Relaxed structures from a DFT study of an O vacancy near the interface of amorphous HfO2 on amorphous InGaZnO4

They can include metastable forms and reference structures, such as a clean host or a free molecule. Learned potentials proposed many of the starting structures, and made any amorphous part.

A periodic cell (Ga20Hf40In20O159Zn20, charge +2), relaxed in r2SCAN:
259
Lattice="11 0 0 0 11 0 0 0 26.3517" pbc="T T T"
O 7.847 1.077 0.046
O 5.972 8.499 0.153
In 1.626 9.384 0.272
O 4.348 5.758 0.437
O 5.043 0.225 0.482
Ga 0.844 4.405 0.724
O 3.355 8.348 0.675
In 9.496 2.232 0.82
O 10.343 5.673 0.879
Zn 5.113 2.139 0.967
O 0.109 8.024 1.208
O 7.672 9.82 1.508
Zn 6.884 7.603 1.632
O 7.109 5.541 1.699
In 4.725 9.682 1.788
Zn 7.218 0.702 1.908
In 1.855 1.092 1.899
In 9.674 9.56 1.931
O 0.729 2.916 2.025
O 0.742 10.328 2.009
O 1.759 5.447 2.06
In 3.577 6.689 2.117
Ga 8.946 5.632 2.164
O 3.581 2.248 2.257
O 6.495 2.57 2.297
O 8.641 7.506 2.485
O 9.166 3.808 2.591
Ga 0.616 6.893 2.6
O 9.147 1.08 2.706
Zn 2.88 3.913 2.847
O 5.226 7.883 2.827
Zn 6.079 4.347 2.902
O 3.224 10.573 3.043
O 5.889 0.003 3.192
O 2.005 7.907 3.229
O 4.4 5.045 3.491
Zn 4.372 1.135 3.728
Zn 8.033 2.565 3.656
O 10.387 6.033 3.705
In 10.957 3.971 3.751
Ga 1.691 9.704 3.764
O 10.073 9.417 4.045
O 1.164 0.67 4.186
In 10.08 0.509 4.596
O 1.882 3.866 4.632
In 8.877 7.707 4.631
Ga 6.759 10.544 4.702
In 5.507 7.379 4.795
O 6.832 3.41 4.919
O 7.269 6.221 4.897
O 7.057 8.838 5.164
O 8.021 0.732 5.326
O 4.018 2.422 5.329
O 10.301 2.735 5.282
O 3.525 6.678 5.318
In 1.972 1.94 5.553
In 3.7 4.625 5.607
O 1.712 9.294 5.656
O 5.281 0.157 5.75
Zn 5.813 2.126 6.071
Ga 7.189 4.798 6.05
Ga 2.741 7.952 6.371
O 9.802 7.59 6.513
O 10.26 0.038 6.664
O 4.647 8.377 6.696
Zn 10.951 9.184 6.699
O 5.527 5.012 6.905
Ga 10.633 3.281 7.025
Ga 5.19 10.027 7.094
Ga 8.47 0.826 7.203
O 8.492 4.736 7.34
O 1.142 2.095 7.436
O 0.136 4.984 7.474
O 6.893 1.929 7.62
Ga 9.663 6.17 7.644
O 3.05 4.476 7.652
Zn 5.562 6.939 7.71
O 2.066 7.679 8.036
O 9.55 2.224 8.066
Zn 1.707 5.775 8.386
O 7.269 7.226 8.54
Zn 2.35 2.932 8.688
Ga 4.764 4.37 8.711
O 0.183 9.417 8.701
O 5.768 10.307 8.694
O 8.584 10.787 8.72
In 10.892 0.592 8.841
In 7.939 3.262 9.003
O 4.266 2.565 9.084
O 4.625 6.217 9.213
In 7.51 9.142 9.242
Zn 5.714 1.204 9.283
O 10.057 6.647 9.424
Ga 1.957 9.216 9.52
O 6.349 4.398 9.791
O 1.838 0.065 9.93
Ga 10.506 8.348 10.076
O 3.635 8.672 10.066
O 2.179 5.633 10.289
O 7.201 1.775 10.405
O 1.593 2.766 10.465
In 6.491 6.453 10.498
Ga 3.461 6.885 10.534
O 8.982 3.872 10.696
O 10.242 1.096 10.787
O 9.04 9.123 10.813
Ga 9.663 5.557 10.897
O 1.126 8.202 10.942
O 6.36 8.642 10.94
O 4.891 0.447 10.979
In 3.298 1.674 11.116
Ga 4.815 9.649 11.154
In 8.407 0.346 11.368
Ga 1.812 4.28 11.546
O 8.23 6.394 11.663
Zn 0.794 0.337 11.775
Zn 6.835 3.047 11.811
O 3.646 3.717 11.855
O 0.049 4.936 11.899
O 4.75 6.545 11.877
In 9.882 2.956 12.402
O 0.055 9.796 12.709
Ga 4.539 4.964 12.787
In 8.669 8.379 12.807
O 4.244 9.246 12.836
Ga 1.004 8.226 12.938
O 2.545 0.803 12.956
O 8.045 1.94 12.956
O 6.25 4.309 13.099
O 7.999 10.371 13.168
O 2.018 6.642 13.338
O 10.422 7.244 13.274
O 10.947 1.513 13.364
O 1.494 3.815 13.461
Zn 5.546 8.058 13.496
Zn 7.78 5.606 13.615
O 9.463 4.445 13.929
O 7.233 7.441 13.896
Hf 0.304 5.511 14.048
Zn 3.265 10.234 14.114
Zn 10.431 10.728 14.178
Hf 1.693 2.053 14.384
O 4.255 5.394 14.575
Hf 7.601 0.87 14.729
O 1.845 8.769 14.699
O 5.852 2.174 15.131
Hf 2.992 7.038 15.186
O 4.727 8.064 15.323
Hf 5.609 4.136 15.416
O 0.864 0.252 15.568
O 7.312 5.077 15.571
O 9.148 10.87 15.57
O 3.181 2.606 15.74
O 8.704 2.327 15.752
O 0.453 2.77 15.834
O 1.708 5.516 15.775
O 10.261 5.95 15.808
O 6.21 10.75 15.781
O 3.479 10.663 15.969
Hf 9.13 4.287 16.132
Hf 4.656 1.162 16.517
Hf 10.28 1.235 16.684
Hf 5.829 8.97 16.75
Hf 1.31 9.614 16.718
O 7.52 8.011 16.926
O 2.395 7.75 17.077
O 10.794 8.185 17.113
Hf 1.862 3.329 17.352
O 5.393 4.295 17.354
Hf 0.593 6.319 17.369
O 10.861 4.234 17.582
O 8.289 4.638 17.933
O 5.082 7.376 17.945
O 10.515 10.546 17.873
O 5.912 1.461 18.063
Hf 9.048 8.745 18.121
O 3.493 2.249 18.233
Hf 6.731 6.092 18.19
O 9.355 1.948 18.344
O 2.315 10.19 18.298
O 1.052 1.832 18.366
O 2.097 5.104 18.497
O 5.109 9.911 18.491
O 7.969 10.37 18.614
Hf 3.559 8.46 18.993
Hf 5.212 3.193 19.151
O 8.11 7.185 19.202
Hf 9.806 3.793 19.277
O 10.595 6.071 19.268
Hf 2.547 0.808 19.61
Hf 6.304 0.225 19.744
Hf 9.631 0.402 19.656
O 5.836 5.279 19.738
O 1.683 7.747 19.67
O 9.983 8.839 19.988
O 6.835 2.508 20.178
O 4.546 1.258 20.35
Hf 1.387 5.73 20.318
O 8.634 4.797 20.537
O 0.503 0.16 20.571
O 2.975 9.917 20.596
O 0.448 3.978 20.65
O 4.264 7.595 20.668
O 9.668 2.209 20.786
O 4.134 3.821 20.77
Hf 9.265 6.727 20.88
O 8.082 0.171 20.957
Hf 0.812 9.101 20.996
O 2.25 1.971 21.312
O 5.963 9.908 21.452
Hf 4.665 5.707 21.576
Hf 7.535 3.549 21.725
O 0.171 6.996 21.721
Hf 0.373 2.229 21.85
O 7.896 7.826 21.867
O 2.537 5.907 21.956
Hf 4.162 9.23 22.237
Hf 4.092 2.322 22.284
O 6.497 5.197 22.305
Hf 7.868 9.776 22.401
O 2.057 8.68 22.594
O 10.045 9.555 22.577
O 4.004 0.24 22.826
O 6.124 2.421 22.866
O 8.953 5.649 22.862
O 5.059 7.393 23.098
O 4.125 4.285 23.196
O 8.663 2.912 23.291
Hf 1.53 6.939 23.399
O 0.597 0.827 23.462
O 0.375 3.407 23.502
Hf 7.241 6.719 23.544
O 8.476 0.106 24.03
O 7.2 8.75 24.132
O 3.206 2.133 24.294
Hf 9.669 4.443 24.332
Hf 10.381 10.428 24.349
O 3.93 9.29 24.497
O 6.081 0.313 24.596
Hf 7.239 2.026 24.569
O 0.101 6.034 24.593
O 2.952 6.352 24.692
Hf 4.079 0.26 24.858
O 5.882 5.876 24.904
O 0.605 8.66 24.912
Hf 1.171 2.103 24.992
Hf 3.966 4.393 25.147
O 8.491 6.378 25.257
Hf 4.569 7.462 25.274
O 5.543 3.122 25.698
O 8.229 3.618 25.656
Hf 10.158 7.299 25.84
Hf 7.294 10.022 25.758
O 10.76 0.848 25.944
O 10.746 3.407 25.923
O 9.291 9.253 25.877
O 2.252 3.726 26.053
O 2.327 0.41 26.155
Zn 6.829 4.849 26.256

A periodic cell (Ga20Hf40In20O159Zn20, charge +2), relaxed in r2SCAN:
259
Lattice="11 0 0 0 11 0 0 0 26.3517" pbc="T T T"
O 7.861 0.995 0
Zn 6.945 5.06 0.015
O 6.088 8.281 0.117
In 1.909 9.316 0.185
O 5.306 10.921 0.379
O 4.752 4.729 0.65
O 3.514 8.019 0.662
In 9.384 2.234 0.829
Ga 0.959 4.409 0.794
O 10.518 5.622 0.964
Zn 5.115 2.767 1.076
O 0.602 7.928 1.278
O 7.538 9.832 1.572
Zn 6.747 0.699 1.693
In 1.916 1.132 1.697
Zn 7.122 7.697 1.713
In 4.803 9.457 1.747
O 0.689 10.417 1.681
In 9.601 9.845 1.838
O 7.257 5.553 1.877
In 4.048 6.215 1.92
O 1.002 3.012 2.125
O 2.048 5.533 2.083
O 6.718 2.584 2.178
Ga 9.113 5.572 2.208
O 8.992 7.525 2.189
O 3.68 2.141 2.264
O 9.352 0.97 2.624
O 3.091 10.349 2.643
O 9.294 3.738 2.67
Ga 0.914 6.868 2.741
O 5.317 7.666 2.777
Zn 2.926 3.711 3.088
Zn 6.322 4.295 3.13
Ga 1.367 9.774 3.347
O 5.711 10.9 3.274
Zn 8.154 2.34 3.649
O 4.522 4.853 3.629
Zn 4.072 0.825 3.717
O 10.534 6.018 3.712
O 10.37 9.424 3.849
In 0.076 3.893 3.865
O 1.796 8.068 3.994
O 1.322 0.51 4.146
O 7.447 8.752 4.377
In 9.205 7.631 4.488
Ga 6.926 10.452 4.553
In 10.259 0.456 4.652
O 1.941 4.115 4.708
In 5.87 7.38 4.771
O 6.792 3.172 4.881
O 7.444 5.999 4.856
O 8.242 0.662 5.147
O 10.3 2.596 5.242
O 3.716 1.737 5.415
O 3.952 6.841 5.492
In 3.59 4.786 5.726
Ga 2.6 8.014 5.755
Zn 5.497 2.034 5.978
Ga 7.13 4.58 6.003
O 6.014 0.015 6.075
In 2.048 0.669 6.142
O 3.203 9.774 6.266
O 9.62 7.508 6.537
O 0.144 10.617 6.506
O 5.879 8.302 6.705
O 5.476 4.788 6.91
Ga 7.788 0.799 7.005
Ga 10.6 3.117 6.994
Zn 0.065 8.705 7.018
Ga 4.92 9.832 7.012
O 1.55 7.432 7.105
O 8.308 4.606 7.385
O 1.025 1.922 7.572
O 6.568 2.075 7.605
O 10.868 4.83 7.56
Zn 5.763 6.683 7.65
O 9.275 1.997 7.736
O 2.958 4.454 7.726
Ga 9.321 6.141 7.743
O 8.509 10.443 8.009
Zn 1.493 5.765 8.192
In 10.493 0.392 8.514
O 7.525 6.956 8.623
O 5.491 10.258 8.682
Zn 2.171 2.912 8.774
Ga 4.682 4.278 8.768
O 0.318 9.404 8.907
In 7.905 3.177 8.961
In 7.32 9.047 8.963
O 4.098 2.538 9.2
O 4.69 6.171 9.157
Zn 5.518 1.142 9.266
O 10.169 6.658 9.402
O 6.281 4.276 9.934
O 3.502 8.619 9.93
Ga 1.888 9.434 10.02
O 2.082 5.687 10.149
Ga 10.428 8.345 10.172
O 7.145 1.677 10.271
O 1.957 0.177 10.365
Ga 3.459 6.826 10.419
O 10.025 0.909 10.47
In 6.499 6.386 10.534
O 1.484 2.793 10.591
O 9.051 3.844 10.584
O 6.257 8.567 10.733
O 8.872 9.138 10.68
Ga 9.675 5.555 10.815
Ga 4.769 9.648 10.996
O 4.884 0.464 11.064
O 1.026 8.189 11.122
In 3.261 1.713 11.269
In 8.269 0.331 11.376
Ga 1.737 4.368 11.521
Zn 0.526 0.505 11.643
Zn 6.699 3.074 11.672
O 8.264 6.363 11.663
O 3.568 3.838 11.843
O 4.69 6.559 11.827
O 0.004 5.037 11.938
In 9.749 3.087 12.449
O 4.14 9.264 12.705
O 10.882 9.867 12.671
Ga 4.501 5.022 12.811
In 8.621 8.426 12.765
O 7.936 1.992 12.874
O 6.214 4.337 13.094
Ga 0.905 8.326 13.055
O 7.825 10.383 13.149
O 2.678 0.974 13.194
O 10.89 1.572 13.204
O 1.954 6.713 13.418
O 10.342 7.333 13.394
Zn 5.457 8.13 13.421
O 1.427 3.895 13.506
Zn 7.758 5.659 13.627
O 7.137 7.482 13.79
O 9.421 4.504 13.978
Hf 0.279 5.585 14.094
Zn 3.303 10.296 14.091
Zn 10.368 10.812 14.159
Hf 1.585 2.134 14.411
O 4.252 5.458 14.606
Hf 7.466 0.913 14.689
O 1.806 8.867 14.713
O 5.731 2.226 15.114
Hf 2.97 7.093 15.206
O 4.689 8.163 15.28
Hf 5.651 4.206 15.394
O 9.033 10.91 15.507
O 0.751 0.333 15.56
O 7.342 5.152 15.6
O 8.546 2.36 15.732
O 3.014 2.631 15.803
O 1.695 5.576 15.824
O 6.119 10.804 15.771
O 0.237 2.836 15.859
O 10.248 5.988 15.867
O 3.4 10.693 16.003
Hf 9.169 4.29 16.172
Hf 4.558 1.226 16.524
Hf 10.125 1.244 16.651
Hf 1.311 9.706 16.719
Hf 5.793 9.011 16.751
O 7.5 8.073 16.942
O 2.38 7.829 17.092
O 10.791 8.256 17.136
O 5.401 4.328 17.333
Hf 1.801 3.381 17.402
Hf 0.598 6.392 17.417
O 10.876 4.319 17.639
O 5.056 7.408 17.912
O 10.47 10.611 17.874
O 5.869 1.479 18.047
O 8.301 4.685 17.955
Hf 9.046 8.79 18.149
O 3.476 2.298 18.245
Hf 6.755 6.149 18.162
O 9.342 2.034 18.343
O 2.289 10.245 18.333
O 1.031 1.908 18.467
O 2.105 5.159 18.534
O 5.102 9.93 18.52
O 7.969 10.431 18.629
Hf 3.539 8.497 19.008
Hf 5.228 3.237 19.114
O 8.12 7.223 19.211
Hf 9.812 3.868 19.314
O 10.609 6.118 19.32
Hf 2.518 0.863 19.624
Hf 6.301 0.26 19.748
Hf 9.625 0.477 19.665
O 5.865 5.329 19.715
O 1.675 7.787 19.716
O 9.995 8.848 20.013
O 6.841 2.536 20.155
O 4.536 1.289 20.351
Hf 1.417 5.776 20.369
O 0.468 0.203 20.599
O 8.643 4.857 20.584
O 4.121 3.884 20.699
O 0.451 4.03 20.691
O 4.266 7.628 20.655
O 2.941 9.966 20.651
O 9.629 2.281 20.814
Hf 9.294 6.779 20.91
O 8.1 0.188 20.982
Hf 0.79 9.14 21.085
O 2.233 2.022 21.32
Hf 4.724 5.747 21.529
O 5.964 9.948 21.468
Hf 7.568 3.541 21.735
O 0.206 7.002 21.795
Hf 0.354 2.278 21.869
O 7.91 7.848 21.902
O 2.579 5.923 22.011
Hf 4.103 2.373 22.206
O 6.551 5.237 22.3
Hf 4.144 9.327 22.257
Hf 7.86 9.807 22.44
O 10.125 9.534 22.598
O 2.091 8.666 22.667
O 6.156 2.404 22.813
O 4.015 0.322 22.868
O 9.018 5.695 22.936
O 4.234 4.312 23.106
O 5.07 7.464 23.065
O 0.588 0.853 23.44
O 8.668 2.97 23.35
O 0.344 3.455 23.533
Hf 1.569 6.913 23.474
Hf 7.335 6.695 23.588
O 8.578 0.084 24.022
O 3.148 2.278 24.186
O 7.28 8.691 24.169
O 6.21 0.165 24.401
Hf 10.443 10.423 24.386
Hf 7.26 1.958 24.544
Hf 9.66 4.498 24.457
O 3.979 9.41 24.562
O 0.144 6.065 24.711
O 3.077 6.284 24.812
Hf 4.252 0.508 24.879
O 5.888 5.868 24.942
Hf 1.127 2.154 24.963
Hf 3.988 4.221 25.034
O 0.653 8.641 24.985
Hf 4.653 7.574 25.103
O 8.587 6.32 25.382
O 5.349 2.542 25.483
O 8.117 3.607 25.721
Hf 7.246 9.974 25.776
O 10.787 0.887 25.912
O 10.73 3.41 26.017
O 2.244 3.724 26.01
O 9.349 9.261 26.023
O 2.455 0.429 26.068
Hf 10.281 7.321 26.075

A periodic cell (Ga20Hf40In20O159Zn20), relaxed in r2SCAN:
259
Lattice="11 0 0 0 11 0 0 0 26.3517" pbc="T T T"
O 7.922 1.107 0.053
O 6.056 8.432 0.138
In 1.706 9.329 0.284
O 4.406 5.734 0.384
O 5.202 0.128 0.462
Ga 0.845 4.364 0.686
O 3.441 8.303 0.674
O 10.339 5.613 0.801
In 9.618 2.119 0.914
Zn 5.268 2.076 0.997
O 0.181 7.986 1.204
O 7.642 9.84 1.544
Zn 6.921 7.502 1.63
O 7.166 5.446 1.729
In 1.954 1.05 1.836
In 4.839 9.637 1.834
O 0.744 2.802 1.938
O 1.793 5.414 1.94
In 9.685 9.547 1.922
O 0.796 10.319 1.985
Zn 7.287 0.657 2.07
O 3.651 2.216 2.142
Ga 9.008 5.543 2.143
In 3.671 6.58 2.142
O 6.649 2.463 2.349
O 8.704 7.46 2.382
O 9.251 3.697 2.572
Ga 0.691 6.823 2.575
O 9.305 0.88 2.688
O 5.293 7.823 2.826
Zn 2.946 3.834 2.875
O 3.249 10.539 2.922
Zn 6.209 4.219 3.017
O 2.091 7.816 3.207
O 4.489 4.935 3.347
O 5.829 10.965 3.384
O 10.409 5.959 3.627
Zn 4.265 1.141 3.745
In 0.064 3.854 3.733
Ga 1.731 9.638 3.662
Zn 8.263 2.469 3.844
O 10.25 9.275 3.971
O 1.346 0.52 4.424
O 1.903 4.091 4.501
In 10.239 0.339 4.624
In 9.008 7.604 4.568
In 5.658 7.392 4.821
Ga 6.816 10.483 4.825
O 6.946 3.396 4.943
O 7.357 6.151 4.912
O 7.251 8.764 4.959
O 10.209 2.598 5.138
O 8.227 0.676 5.246
O 4.04 2.344 5.231
O 3.791 6.474 5.264
O 1.968 9.208 5.52
In 3.604 4.402 5.632
Zn 5.713 2.219 6.007
Ga 7.145 4.792 6.118
Ga 2.902 7.757 6.173
O 5.968 0.18 6.304
Ga 1.783 0.255 6.263
O 9.883 7.414 6.475
O 4.645 8.446 6.643
O 10.961 10.632 6.572
Ga 10.74 2.957 6.872
Zn 0.331 8.666 6.857
O 5.491 4.932 6.984
Ga 7.804 0.9 7.092
In 4.215 10.485 7.284
O 1.103 1.778 7.482
O 0.099 4.654 7.492
O 8.385 4.805 7.464
O 1.743 7.312 7.491
Ga 9.792 5.987 7.576
O 9.332 2.063 7.745
O 6.636 2.237 7.702
O 3.035 4.237 7.704
Zn 5.383 6.966 7.685
O 8.442 10.557 8.155
Zn 1.711 5.561 8.287
In 10.458 0.361 8.525
O 7.06 7.268 8.583
Ga 4.729 4.289 8.743
Zn 2.258 2.666 8.764
O 0.409 9.421 8.868
In 8 3.304 8.959
O 5.432 10.348 8.993
O 4.531 6.143 9.216
In 7.269 9.214 9.16
O 4.175 2.555 9.342
O 10.083 6.631 9.349
Zn 5.635 1.251 9.438
O 6.315 4.348 9.95
O 3.551 8.632 9.976
Ga 1.931 9.464 10.03
Ga 10.496 8.317 10.059
O 2.054 5.628 10.245
O 7.293 1.768 10.281
O 2.169 0.191 10.381
O 10.148 0.931 10.473
In 6.407 6.477 10.476
Ga 3.355 6.86 10.502
O 1.528 2.742 10.631
O 9.072 3.873 10.642
O 8.978 9.14 10.655
Ga 9.633 5.601 10.827
O 6.324 8.688 11.016
Ga 4.794 9.799 11.008
O 1.062 8.152 11.067
O 5.067 0.609 11.337
In 8.393 0.429 11.39
In 3.38 1.779 11.365
Zn 0.697 0.66 11.626
Ga 1.694 4.329 11.576
O 8.187 6.399 11.62
Zn 6.74 3.154 11.666
O 4.658 6.604 11.866
O 3.521 3.855 11.988
O 10.967 5.103 11.958
In 9.743 3.166 12.525
In 8.502 8.4 12.648
O 0.157 10.003 12.637
O 4.046 9.322 12.674
Ga 4.502 5.066 12.849
O 7.919 2.049 12.897
Ga 0.926 8.372 13.011
O 6.21 4.374 13.128
O 8.002 10.429 13.128
O 2.624 1.029 13.216
O 10.824 1.601 13.222
Zn 5.387 8.156 13.333
O 1.942 6.753 13.402
O 10.313 7.439 13.358
O 1.302 3.918 13.546
Zn 7.697 5.719 13.68
O 7.076 7.529 13.81
O 9.363 4.592 14.004
Hf 0.237 5.682 14.094
Zn 3.252 10.332 14.079
Zn 10.275 10.777 14.055
Hf 1.514 2.14 14.447
O 4.238 5.484 14.646
Hf 7.434 0.951 14.666
O 1.791 8.872 14.74
O 5.685 2.245 15.112
Hf 2.96 7.14 15.207
O 4.678 8.204 15.243
Hf 5.634 4.224 15.416
O 0.708 0.352 15.536
O 8.992 10.907 15.472
O 8.487 2.378 15.711
O 7.312 5.191 15.663
O 6.092 10.82 15.739
O 2.951 2.639 15.832
O 1.657 5.643 15.798
O 0.162 2.839 15.898
O 10.213 6.025 15.883
O 3.357 10.732 15.988
Hf 9.175 4.298 16.186
Hf 4.537 1.238 16.533
Hf 10.062 1.218 16.603
Hf 5.811 9.01 16.71
Hf 1.311 9.746 16.702
O 7.519 8.086 16.9
O 2.4 7.856 17.1
O 10.8 8.278 17.124
O 5.366 4.297 17.347
Hf 1.779 3.374 17.449
Hf 0.6 6.425 17.414
O 10.882 4.351 17.637
O 10.491 10.628 17.839
O 5.078 7.404 17.874
O 5.867 1.481 18.043
O 8.299 4.653 17.953
Hf 6.74 6.121 18.147
Hf 9.039 8.788 18.124
O 9.331 2.021 18.306
O 3.471 2.283 18.259
O 2.29 10.285 18.318
O 2.113 5.162 18.529
O 5.114 9.928 18.476
O 1.024 1.978 18.597
O 7.978 10.438 18.584
Hf 3.551 8.515 18.985
Hf 5.218 3.221 19.151
O 8.109 7.216 19.18
Hf 9.83 3.827 19.299
O 10.595 6.143 19.298
Hf 9.66 0.461 19.642
Hf 6.317 0.258 19.736
Hf 2.553 0.858 19.667
O 5.838 5.315 19.697
O 1.672 7.797 19.668
O 9.981 8.91 19.976
O 6.848 2.527 20.165
O 4.561 1.285 20.364
Hf 1.396 5.791 20.351
O 8.631 4.824 20.525
O 0.507 0.185 20.596
O 4.273 7.617 20.632
O 2.995 9.944 20.599
O 0.441 4.054 20.703
O 9.687 2.248 20.759
O 4.16 3.843 20.777
O 8.113 0.2 20.941
Hf 9.268 6.741 20.886
Hf 0.797 9.138 21.027
O 2.267 2.009 21.374
O 5.989 9.936 21.43
Hf 4.69 5.738 21.57
Hf 7.561 3.559 21.731
O 0.176 7.039 21.734
Hf 0.379 2.274 21.87
O 7.916 7.862 21.857
O 2.562 5.951 21.965
Hf 4.19 9.243 22.234
Hf 4.132 2.347 22.304
O 6.525 5.22 22.274
Hf 7.901 9.806 22.404
O 2.082 8.711 22.598
O 10.082 9.558 22.578
O 4.044 0.247 22.828
O 8.968 5.66 22.842
O 6.173 2.45 22.871
O 5.091 7.402 23.064
O 8.746 2.902 23.249
O 4.154 4.302 23.192
O 0.596 0.839 23.445
Hf 1.549 6.974 23.43
O 0.429 3.429 23.512
Hf 7.266 6.747 23.546
O 8.531 0.129 24.026
O 7.232 8.793 24.123
O 3.256 2.133 24.293
Hf 9.68 4.467 24.341
Hf 10.41 10.427 24.376
O 3.997 9.29 24.486
O 6.139 0.346 24.573
Hf 7.328 2.042 24.574
O 0.117 6.047 24.587
O 2.974 6.367 24.685
Hf 4.145 0.258 24.859
O 5.921 5.881 24.872
O 0.633 8.652 24.915
Hf 1.203 2.089 24.977
Hf 3.985 4.371 25.15
O 8.517 6.438 25.223
Hf 4.609 7.45 25.288
O 8.18 3.709 25.543
O 5.556 3.102 25.719
Hf 7.285 10.055 25.798
O 10.855 0.79 25.944
O 10.716 3.338 25.901
Hf 10.179 7.303 25.861
O 9.314 9.278 25.926
O 2.239 3.725 25.983
O 2.41 0.365 26.123
Zn 6.77 4.834 26.288
